Relaxed structures from a DFT study of CH2CCHC(CH2)OH adsorbed on Sc/Si-terminated ScSi(010) (axes c < a < b)

They can include metastable forms and reference structures, such as a clean host or a free molecule. Learned potentials proposed many of the starting structures, and made any amorphous part.

A slab (C5H6OSc32Si32), relaxed in rev-vdW-DF2 with the first 32 atoms held:
76
Lattice="10.8048 0 0 -0.896 10.7675 0 0 0 25" pbc="T T F"
Sc 0.619 0.673 6
Sc 6.022 0.673 6
Sc 3.096 3.365 6
Sc 8.499 3.365 6
Sc 0.171 6.057 6
Sc 5.574 6.057 6
Sc 2.648 8.749 6
Sc 8.051 8.749 6
Si 3.321 0.673 6.562
Si 8.723 0.673 6.562
Si 0.395 3.365 6.562
Si 5.798 3.365 6.562
Si 2.873 6.057 6.562
Si 8.275 6.057 6.562
Si -0.053 8.749 6.562
Si 5.35 8.749 6.562
Si 4.559 2.019 8.182
Si 9.961 2.019 8.182
Si 1.634 4.711 8.182
Si 7.036 4.711 8.182
Si 4.111 7.403 8.182
Si 9.514 7.403 8.182
Si 1.186 10.095 8.182
Si 6.588 10.095 8.182
Sc 1.858 2.019 8.744
Sc 7.26 2.019 8.744
Sc 4.335 4.711 8.744
Sc 9.738 4.711 8.744
Sc 1.41 7.403 8.744
Sc 6.812 7.403 8.744
Sc 3.887 10.095 8.744
Sc 9.289 10.095 8.744
Sc 9.967 2.022 10.927
Sc 7.041 4.704 10.925
Sc 4.099 7.411 10.918
Sc 1.192 10.096 10.939
Sc 6.589 10.098 10.94
Sc 4.566 2.019 10.953
Sc 1.623 4.715 10.953
Sc 9.516 7.397 10.956
Si 1.868 2.028 11.505
Si 7.258 2.017 11.496
Si 4.321 4.697 11.462
Si 9.737 4.726 11.524
Si 1.402 7.397 11.527
Si 6.83 7.415 11.485
Si 3.895 10.1 11.522
Si 9.291 10.084 11.498
Si 5.549 6.065 12.929
Si 8.522 3.331 13.076
Si 2.634 8.762 13.145
Si 0.626 0.672 13.162
Si 6.027 0.703 13.179
Si 3.131 3.386 13.178
Si 0.153 6.057 13.206
Si 8.056 8.726 13.155
Sc 3.322 0.688 13.594
Sc 8.734 0.665 13.568
Sc 0.403 3.36 13.591
Sc -0.059 8.754 13.596
Sc 2.942 6.081 13.692
Sc 5.346 8.722 13.7
Sc 5.881 3.501 13.772
Sc 8.106 5.966 13.852
C 6.773 4.916 15.654
H 4.563 5.138 15.696
O 4.147 6.043 15.714
H 8.364 3.445 15.885
C 5.235 6.905 15.928
C 6.507 6.298 15.975
C 4.919 8.263 16.027
C 8.025 4.465 16.059
H 3.91 8.546 16.328
H 5.727 8.912 16.388
H 7.271 6.904 16.493
H 8.648 5.049 16.761

A slab (C5H6OSc32Si32), relaxed in rev-vdW-DF2 with the first 32 atoms held:
76
Lattice="10.8048 0 0 -0.896 10.7675 0 0 0 25" pbc="T T F"
Sc 0.619 0.673 6
Sc 6.022 0.673 6
Sc 3.096 3.365 6
Sc 8.499 3.365 6
Sc 0.171 6.057 6
Sc 5.574 6.057 6
Sc 2.648 8.749 6
Sc 8.051 8.749 6
Si 3.321 0.673 6.562
Si 8.723 0.673 6.562
Si 0.395 3.365 6.562
Si 5.798 3.365 6.562
Si 2.873 6.057 6.562
Si 8.275 6.057 6.562
Si -0.053 8.749 6.562
Si 5.35 8.749 6.562
Si 4.559 2.019 8.182
Si 9.961 2.019 8.182
Si 1.634 4.711 8.182
Si 7.036 4.711 8.182
Si 4.111 7.403 8.182
Si 9.514 7.403 8.182
Si 1.186 10.095 8.182
Si 6.588 10.095 8.182
Sc 1.858 2.019 8.744
Sc 7.26 2.019 8.744
Sc 4.335 4.711 8.744
Sc 9.738 4.711 8.744
Sc 1.41 7.403 8.744
Sc 6.812 7.403 8.744
Sc 3.887 10.095 8.744
Sc 9.289 10.095 8.744
Sc 4.575 2.012 10.944
Sc 9.963 2.025 10.919
Sc 1.624 4.721 10.95
Sc 7.038 4.7 10.936
Sc 4.098 7.403 10.941
Sc 9.515 7.39 10.945
Sc 1.199 10.084 10.922
Sc 6.588 10.094 10.945
Si 1.876 2.035 11.447
Si 7.268 2.007 11.516
Si 4.327 4.704 11.495
Si 9.743 4.71 11.524
Si 1.392 7.403 11.538
Si 6.813 7.4 11.487
Si 3.89 10.094 11.524
Si 9.286 10.081 11.486
Si 0.663 0.687 12.944
Si 3.076 3.355 13.145
Si 8.481 3.37 13.126
Si 8.049 8.736 13.131
Si 6.043 0.669 13.185
Si 0.167 6.044 13.203
Si 5.57 6.054 13.156
Si 2.653 8.733 13.153
Sc 5.784 3.37 13.583
Sc 2.878 6.038 13.584
Sc 8.259 6.055 13.583
Sc 5.36 8.736 13.582
Sc 3.287 0.664 13.699
Sc 8.843 0.7 13.726
Sc 0.35 3.234 13.736
Sc -0.062 8.835 13.772
C 10.195 1.254 15.52
C 9.838 10.693 15.841
C 2.46 0.302 15.911
H 10.07 3.36 15.902
O 0.504 8.886 15.977
H 9.107 9.882 15.966
C 0.356 10.314 15.989
C -0.167 2.423 16.076
H 1.45 8.665 16.094
H 2.383 1.328 16.286
H 2.456 10.552 16.302
H 0.575 2.488 16.885

A slab (C5H6OSc32Si32), relaxed in rev-vdW-DF2 with the first 32 atoms held:
76
Lattice="10.8048 0 0 -0.896 10.7675 0 0 0 25" pbc="T T F"
Sc 0.619 0.673 6
Sc 6.022 0.673 6
Sc 3.096 3.365 6
Sc 8.499 3.365 6
Sc 0.171 6.057 6
Sc 5.574 6.057 6
Sc 2.648 8.749 6
Sc 8.051 8.749 6
Si 3.321 0.673 6.562
Si 8.723 0.673 6.562
Si 0.395 3.365 6.562
Si 5.798 3.365 6.562
Si 2.873 6.057 6.562
Si 8.275 6.057 6.562
Si -0.053 8.749 6.562
Si 5.35 8.749 6.562
Si 4.559 2.019 8.182
Si 9.961 2.019 8.182
Si 1.634 4.711 8.182
Si 7.036 4.711 8.182
Si 4.111 7.403 8.182
Si 9.514 7.403 8.182
Si 1.186 10.095 8.182
Si 6.588 10.095 8.182
Sc 1.858 2.019 8.744
Sc 7.26 2.019 8.744
Sc 4.335 4.711 8.744
Sc 9.738 4.711 8.744
Sc 1.41 7.403 8.744
Sc 6.812 7.403 8.744
Sc 3.887 10.095 8.744
Sc 9.289 10.095 8.744
Sc 9.953 2.019 10.922
Sc 1.633 4.708 10.943
Sc 7.03 4.711 10.936
Sc 4.13 7.391 10.92
Sc 1.181 10.102 10.931
Sc 6.598 10.088 10.949
Sc 4.548 2.016 10.955
Sc 9.52 7.412 10.956
Si 1.861 2.025 11.502
Si 7.244 2.01 11.501
Si 4.329 4.701 11.521
Si 9.736 4.726 11.497
Si 1.399 7.395 11.483
Si 6.827 7.406 11.528
Si 3.904 10.109 11.467
Si 9.289 10.08 11.512
Si 2.685 8.735 12.935
Si 0.575 0.703 13.059
Si 5.595 6.034 13.141
Si 5.992 0.649 13.17
Si 3.09 3.328 13.186
Si 8.488 3.369 13.155
Si 0.173 6.088 13.161
Si 8.096 8.751 13.214
Sc 8.709 0.685 13.579
Sc 5.796 3.342 13.595
Sc 0.376 3.379 13.564
Sc 8.289 6.052 13.598
Sc 2.881 6.068 13.705
Sc 5.302 8.711 13.701
Sc 3.235 0.528 13.815
Sc 0.173 8.862 13.852
H 1.715 0.978 15.608
H 3.643 9.538 15.602
O 4.175 8.631 15.677
C 1.899 9.854 15.691
C 0.775 10.649 15.733
C 3.107 7.779 15.961
C 1.866 8.47 16.024
C 3.36 6.416 16.071
H -0.207 10.338 16.144
H 4.375 6.077 16.279
H 2.544 5.805 16.474
H 1.026 7.98 16.539

A slab (C5H6OSc32Si32), relaxed in rev-vdW-DF2 with the first 32 atoms held:
76
Lattice="10.8048 0 0 -0.896 10.7675 0 0 0 25" pbc="T T F"
Sc 0.619 0.673 6
Sc 6.022 0.673 6
Sc 3.096 3.365 6
Sc 8.499 3.365 6
Sc 0.171 6.057 6
Sc 5.574 6.057 6
Sc 2.648 8.749 6
Sc 8.051 8.749 6
Si 3.321 0.673 6.562
Si 8.723 0.673 6.562
Si 0.395 3.365 6.562
Si 5.798 3.365 6.562
Si 2.873 6.057 6.562
Si 8.275 6.057 6.562
Si -0.053 8.749 6.562
Si 5.35 8.749 6.562
Si 4.559 2.019 8.182
Si 9.961 2.019 8.182
Si 1.634 4.711 8.182
Si 7.036 4.711 8.182
Si 4.111 7.403 8.182
Si 9.514 7.403 8.182
Si 1.186 10.095 8.182
Si 6.588 10.095 8.182
Sc 1.858 2.019 8.744
Sc 7.26 2.019 8.744
Sc 4.335 4.711 8.744
Sc 9.738 4.711 8.744
Sc 1.41 7.403 8.744
Sc 6.812 7.403 8.744
Sc 3.887 10.095 8.744
Sc 9.289 10.095 8.744
Sc 4.552 2.013 10.938
Sc 9.969 2.016 10.919
Sc 1.643 4.702 10.948
Sc 7.031 4.727 10.919
Sc 4.111 7.392 10.937
Sc 1.182 10.086 10.935
Sc 9.507 7.415 10.95
Sc 6.594 10.094 10.951
Si 9.751 4.731 11.45
Si 1.861 2.015 11.506
Si 7.249 2.009 11.495
Si 4.339 4.697 11.528
Si 1.403 7.39 11.502
Si 6.816 7.405 11.524
Si 3.893 10.091 11.493
Si 9.279 10.096 11.525
Si 8.508 3.403 12.942
Si 0.644 0.645 13.118
Si 6.023 0.664 13.144
Si 5.562 6.068 13.146
Si 3.084 3.355 13.176
Si 0.15 6.025 13.169
Si 2.651 8.74 13.159
Si 8.05 8.761 13.201
Sc 3.327 0.659 13.575
Sc 2.859 6.051 13.591
Sc -0.042 8.73 13.591
Sc 5.343 8.751 13.588
Sc 0.307 3.296 13.683
Sc 8.25 5.994 13.705
Sc 8.777 0.824 13.769
Sc 5.839 3.375 13.75
C 9.44 2.143 15.567
H 0.758 2.441 15.816
H 9.207 4.516 15.769
O 8.27 4.84 15.783
C 8.074 2.447 15.961
C 7.461 3.701 16.002
C 6.07 3.968 16.033
C 10.538 2.789 16.074
H 7.401 1.607 16.177
H 5.462 3.139 16.421
H 5.754 4.958 16.364
H -0.285 3.444 16.959

A slab (C5H6OSc32Si32), relaxed in rev-vdW-DF2 with the first 32 atoms held:
76
Lattice="10.8048 0 0 -0.896 10.7675 0 0 0 25" pbc="T T F"
Sc 0.619 0.673 6
Sc 6.022 0.673 6
Sc 3.096 3.365 6
Sc 8.499 3.365 6
Sc 0.171 6.057 6
Sc 5.574 6.057 6
Sc 2.648 8.749 6
Sc 8.051 8.749 6
Si 3.321 0.673 6.562
Si 8.723 0.673 6.562
Si 0.395 3.365 6.562
Si 5.798 3.365 6.562
Si 2.873 6.057 6.562
Si 8.275 6.057 6.562
Si -0.053 8.749 6.562
Si 5.35 8.749 6.562
Si 4.559 2.019 8.182
Si 9.961 2.019 8.182
Si 1.634 4.711 8.182
Si 7.036 4.711 8.182
Si 4.111 7.403 8.182
Si 9.514 7.403 8.182
Si 1.186 10.095 8.182
Si 6.588 10.095 8.182
Sc 1.858 2.019 8.744
Sc 7.26 2.019 8.744
Sc 4.335 4.711 8.744
Sc 9.738 4.711 8.744
Sc 1.41 7.403 8.744
Sc 6.812 7.403 8.744
Sc 3.887 10.095 8.744
Sc 9.289 10.095 8.744
Sc 4.552 2.021 10.918
Sc 9.97 2.024 10.939
Sc 1.638 4.718 10.935
Sc 4.117 7.389 10.95
Sc 9.513 7.413 10.937
Sc 1.176 10.104 10.948
Sc 6.594 10.078 10.919
Sc 7.031 4.71 10.95
Si 3.873 10.073 11.449
Si 1.855 2.022 11.507
Si 7.272 2.027 11.495
Si 4.346 4.709 11.524
Si 9.732 4.714 11.493
Si 1.417 7.415 11.502
Si 6.809 7.399 11.523
Si 9.285 10.108 11.53
Si 6.012 0.633 12.941
Si 3.073 3.392 13.119
Si 8.498 3.373 13.144
Si 8.063 8.736 13.146
Si 0.631 0.682 13.178
Si 5.575 6.043 13.199
Si 0.169 6.065 13.159
Si 2.67 8.78 13.169
Sc 0.39 3.378 13.576
Sc 2.863 6.075 13.59
Sc 8.281 6.054 13.588
Sc -0.039 8.753 13.592
Sc 3.411 0.741 13.685
Sc 5.374 8.808 13.703
Sc 8.678 0.661 13.756
Sc 5.746 3.215 13.765
C 5.099 1.887 15.562
H 2.977 1.603 15.826
O 5.361 9.951 15.778
H 4.426 10.28 15.765
C 8.462 0.043 16.033
C 7.072 0.318 15.998
C 6.466 1.575 15.954
C 4 1.248 16.077
H 7.14 2.412 16.177
H 9.074 0.868 16.424
H 7.875 9.818 16.363
H 4.022 0.59 16.959
